Relaxed surfaces of HSr2Sb (P4/mmm)

Miller indices refer to the conventional cell with roughly a = 5.0 Å, c = 4.5 Å. A slab's termination, or an adsorbate's site, needn't be the most stable one. Unless it was free, the lattice is the bulk crystal's, which may come from another functional.

A (101) slab (10 H, 10 Sb and 20 Sr atoms), relaxed in r2SCAN+rVV10:
40
Lattice="6.8104 0 0 0 10.4561 0 0 0 32.1523" pbc="T T F"
Sr 2.318 0 8
H 0.116 0 9.115
Sb 3.437 2.565 9.334
Sb 3.437 7.891 9.334
Sr 0.136 2.902 9.496
H 6.495 5.228 9.54
Sr 0.136 7.554 9.496
Sr 4.52 5.228 10.941
Sr 4.964 0 11
Sr 2.833 2.538 12.743
Sb 6.21 2.627 12.714
H 2.728 5.228 12.725
Sb 6.21 7.829 12.714
Sr 2.833 7.918 12.743
H 2.842 0 12.785
Sr 0.782 5.228 14.349
Sr 0.795 0 14.435
H 5.599 0 16.089
Sb 2.189 2.614 16.076
Sr 5.594 2.614 16.076
H 5.589 5.228 16.064
Sb 2.189 7.842 16.076
Sr 5.594 7.842 16.076
Sr 3.583 5.228 17.718
Sr 3.596 0 17.803
H 1.649 0 19.427
Sb 4.978 2.601 19.438
Sr 1.545 2.69 19.409
H 1.536 5.228 19.367
Sr 1.545 7.766 19.409
Sb 4.978 7.855 19.438
Sr 6.668 0 21.211
Sr 6.225 5.228 21.153
H 4.693 0 22.612
Sr 4.241 2.326 22.656
Sr 4.241 8.13 22.656
Sb 0.941 2.663 22.819
Sb 0.941 7.793 22.819
H 4.262 5.228 23.037
Sr 2.06 5.228 24.153

A (112) slab (7 H, 7 Sb and 14 Sr atoms), relaxed in r2SCAN+rVV10:
28
Lattice="7.3936 0 0 0 8.5857 0 0 0 28.5549" pbc="T T F"
Sr 5.129 7.209 8.138
Sb 3.749 1.316 8.639
H 3.994 5.202 8.672
Sr 2.061 4.018 9.615
Sr 5.604 3.719 9.786
Sb 7.326 6.453 10.437
H 0.091 2.254 10.49
Sr 1.842 0.573 11.19
Sr 5.516 0.652 11.56
Sb 3.651 3.333 12.441
H 3.667 7.606 12.373
Sr 5.502 6.013 13.321
Sr 1.802 6.081 13.383
Sb 7.388 0.145 14.277
H 7.357 4.437 14.277
Sr 1.802 2.794 15.172
Sr 5.502 2.862 15.234
Sb 3.651 5.542 16.113
H 3.667 1.269 16.182
Sr 5.516 8.223 16.995
Sr 1.842 8.302 17.365
Sb 7.326 2.422 18.118
H 0.091 6.621 18.065
Sr 5.604 5.156 18.769
Sr 2.061 4.857 18.94
H 3.994 3.672 19.883
Sb 3.749 7.559 19.916
Sr 5.129 1.666 20.417
